Relaxed structures: R-3m PtCoO2(01-12) on P-3m1 MgCl2(0001)

4 cells of PtCoO2(01-12) on 6 of MgCl2(0001), with [01-1-1] along [1-100]; the film is strained by +1.7% and −3.7% in the plane and +0.8% along its normal. The learned potential PET-MAD placed the film on the substrate, for up to three pairs of terminations. DFT then relaxed up to 6 Å on each side of the interface, with the rest of the substrate held and the rest of the film rigid, and the same atoms of each slab alone.

The interface (48 Cl, 20 Co, 24 Mg, 40 O and 20 Pt atoms), relaxed in r2SCAN+rVV10:
152
Lattice="0 6.261 0 -10.8443 0 0 0 0 48" pbc="T T F"
Cl -9.04 1.04 7.45
Cl -5.426 1.04 7.45
Cl -1.811 1.04 7.45
Cl -7.233 4.17 7.45
Cl -3.618 4.17 7.45
Cl -0.004 4.17 7.45
Mg -9.043 3.126 8.829
Mg -5.429 3.126 8.829
Mg -1.814 3.126 8.829
Mg -7.236 6.256 8.829
Mg -3.621 6.256 8.829
Mg -0.007 6.256 8.829
Cl -7.234 2.082 10.193
Cl -3.62 2.082 10.193
Cl -0.005 2.082 10.193
Cl -9.042 5.213 10.193
Cl -5.427 5.213 10.193
Cl -1.812 5.213 10.193
Cl -9.037 1.044 13.287
Cl -5.422 1.044 13.287
Cl -1.807 1.044 13.287
Cl -7.229 4.174 13.287
Cl -3.615 4.174 13.287
Cl 0 4.174 13.287
Mg -7.229 0 14.652
Mg -3.615 0 14.652
Mg 0 0 14.652
Mg -9.037 3.13 14.652
Mg -5.422 3.13 14.652
Mg -1.807 3.13 14.652
Cl -7.229 2.087 16.019
Cl -3.615 2.087 16.019
Cl 0 2.087 16.019
Cl -9.037 5.218 16.019
Cl -5.422 5.218 16.019
Cl -1.807 5.218 16.019
Cl -9.037 1.044 19.131
Cl -5.422 1.044 19.131
Cl -1.807 1.044 19.131
Cl -7.229 4.174 19.131
Cl -3.615 4.174 19.131
Cl 0 4.174 19.131
Mg -7.229 0 20.497
Mg -3.615 0 20.497
Mg 0 0 20.497
Mg -9.037 3.13 20.497
Mg -5.422 3.13 20.497
Mg -1.807 3.13 20.497
Cl -7.229 2.087 21.863
Cl -3.615 2.087 21.863
Cl 0 2.087 21.863
Cl -9.037 5.218 21.863
Cl -5.422 5.218 21.863
Cl -1.807 5.218 21.863
Cl -9.037 0.955 24.868
Cl -5.419 0.955 24.867
Cl -1.806 0.959 24.882
Cl -7.229 4.134 24.866
Cl -3.603 4.136 24.87
Cl -0.009 4.136 24.87
Mg -9.036 3.056 26.202
Mg -5.421 3.056 26.2
Mg -1.806 3.062 26.224
Mg -7.228 6.202 26.258
Mg -3.612 6.201 26.266
Mg 0 6.201 26.266
Cl -10.833 2.042 27.56
Cl -7.228 2.028 27.563
Cl -3.624 2.041 27.56
Cl -9.047 5.114 27.628
Cl -5.41 5.113 27.626
Cl -1.805 5.131 27.665
O -8.558 0.524 30.226
O -5.854 0.525 30.227
O -3.143 0.505 30.212
O -0.425 0.504 30.211
Co -1.784 5.648 30.71
Co -9.913 5.66 30.724
Co -7.206 5.673 30.737
Co -4.5 5.661 30.725
Pt -8.56 2.416 30.769
Pt -5.851 2.416 30.769
Pt -3.14 2.401 30.761
Pt -0.427 2.401 30.761
O -8.558 4.396 31.202
O -5.854 4.396 31.202
O -3.143 4.385 31.194
O -0.425 4.384 31.194
O -9.919 6.044 32.542
O -4.494 6.044 32.543
O -1.784 6.042 32.529
O -7.206 6.047 32.554
Co -8.562 4.848 33.045
Co -5.85 4.848 33.045
Co -3.139 4.845 33.038
Co -0.429 4.845 33.038
Pt -9.918 1.716 33.084
Pt -7.206 1.718 33.09
Pt -4.493 1.716 33.085
Pt -1.784 1.714 33.078
O -9.918 3.653 33.594
O -7.206 3.655 33.596
O -4.494 3.653 33.594
O -1.784 3.651 33.592
O -8.562 5.334 34.894
O -5.85 5.334 34.894
O -3.139 5.334 34.89
O -0.429 5.334 34.89
Pt -8.562 1.011 35.426
Pt -5.851 1.011 35.426
Pt -3.14 1.011 35.426
Pt -0.429 1.011 35.426
Co -9.917 4.141 35.426
Co -7.206 4.141 35.426
Co -4.495 4.141 35.426
Co -1.784 4.141 35.426
O -8.561 2.957 35.962
O -5.85 2.957 35.962
O -3.139 2.957 35.962
O -0.428 2.957 35.962
O -9.916 4.638 37.244
O -7.205 4.638 37.244
O -4.494 4.638 37.244
O -1.783 4.638 37.244
Pt -9.919 0.322 37.745
Pt -7.208 0.322 37.745
Pt -4.496 0.322 37.745
Pt -1.785 0.322 37.745
Co -8.561 3.458 37.796
Co -5.85 3.458 37.796
Co -3.139 3.458 37.796
Co -0.428 3.458 37.796
O -9.916 2.271 38.304
O -7.205 2.271 38.304
O -4.494 2.271 38.304
O -1.783 2.271 38.304
O -8.559 3.93 39.654
O -5.848 3.93 39.654
O -3.137 3.93 39.654
O -0.426 3.93 39.654
Co -9.914 2.648 40.113
Co -7.203 2.648 40.113
Co -4.492 2.648 40.113
Co -1.781 2.648 40.113
Pt -8.56 5.906 40.074
Pt -5.849 5.906 40.074
Pt -3.138 5.906 40.074
Pt -0.426 5.906 40.074
O -8.56 1.535 40.629
O -5.849 1.535 40.629
O -3.138 1.535 40.629
O -0.426 1.535 40.629

The strained slab of R-3m PtCoO2(01-12) alone (20 Co, 40 O and 20 Pt atoms), relaxed in r2SCAN+rVV10:
80
Lattice="0 6.261 0 -10.8443 0 0 0 0 24" pbc="T T F"
O -8.562 0.494 6.779
O -5.851 0.494 6.779
O -3.14 0.495 6.779
O -0.429 0.494 6.779
Pt -8.562 2.389 7.327
Pt -5.851 2.389 7.327
Pt -3.14 2.389 7.327
Pt -0.429 2.389 7.327
Co -9.917 5.65 7.299
Co -7.206 5.65 7.299
Co -4.495 5.65 7.299
Co -1.784 5.65 7.299
O -8.562 4.375 7.773
O -5.851 4.375 7.773
O -3.14 4.375 7.773
O -0.429 4.375 7.773
O -9.918 6.032 9.117
O -7.207 6.032 9.117
O -4.495 6.032 9.117
O -1.784 6.032 9.117
Co -8.562 4.833 9.616
Co -5.851 4.833 9.616
Co -3.14 4.833 9.616
Co -0.429 4.833 9.616
Pt -9.918 1.703 9.655
Pt -7.207 1.703 9.655
Pt -4.496 1.703 9.655
Pt -1.785 1.703 9.655
O -9.918 3.639 10.166
O -7.207 3.639 10.166
O -4.495 3.639 10.166
O -1.784 3.639 10.166
O -8.562 5.321 11.466
O -5.851 5.321 11.466
O -3.14 5.321 11.466
O -0.429 5.321 11.466
Pt -8.563 0.998 12
Pt -5.852 0.998 12
Pt -3.141 0.998 12
Pt -0.43 0.998 12
Co -9.918 4.128 12
Co -7.206 4.128 12
Co -4.495 4.128 12
Co -1.784 4.128 12
O -8.562 2.944 12.536
O -5.85 2.944 12.536
O -3.139 2.944 12.536
O -0.428 2.944 12.536
O -9.917 4.625 13.818
O -7.206 4.625 13.818
O -4.495 4.625 13.818
O -1.784 4.625 13.818
Pt -9.919 0.309 14.319
Pt -7.208 0.309 14.319
Pt -4.497 0.309 14.319
Pt -1.786 0.309 14.319
Co -8.562 3.445 14.369
Co -5.851 3.445 14.369
Co -3.139 3.445 14.369
Co -0.428 3.445 14.369
O -9.917 2.258 14.878
O -7.206 2.258 14.878
O -4.495 2.258 14.878
O -1.783 2.258 14.878
O -8.56 3.917 16.228
O -5.849 3.917 16.228
O -3.138 3.917 16.228
O -0.427 3.917 16.228
Pt -8.56 5.893 16.648
Pt -5.849 5.893 16.648
Pt -3.138 5.893 16.648
Pt -0.427 5.893 16.648
Co -9.915 2.635 16.687
Co -7.204 2.635 16.687
Co -4.493 2.635 16.687
Co -1.782 2.635 16.687
O -8.56 1.522 17.203
O -5.849 1.522 17.203
O -3.138 1.522 17.203
O -0.427 1.522 17.203
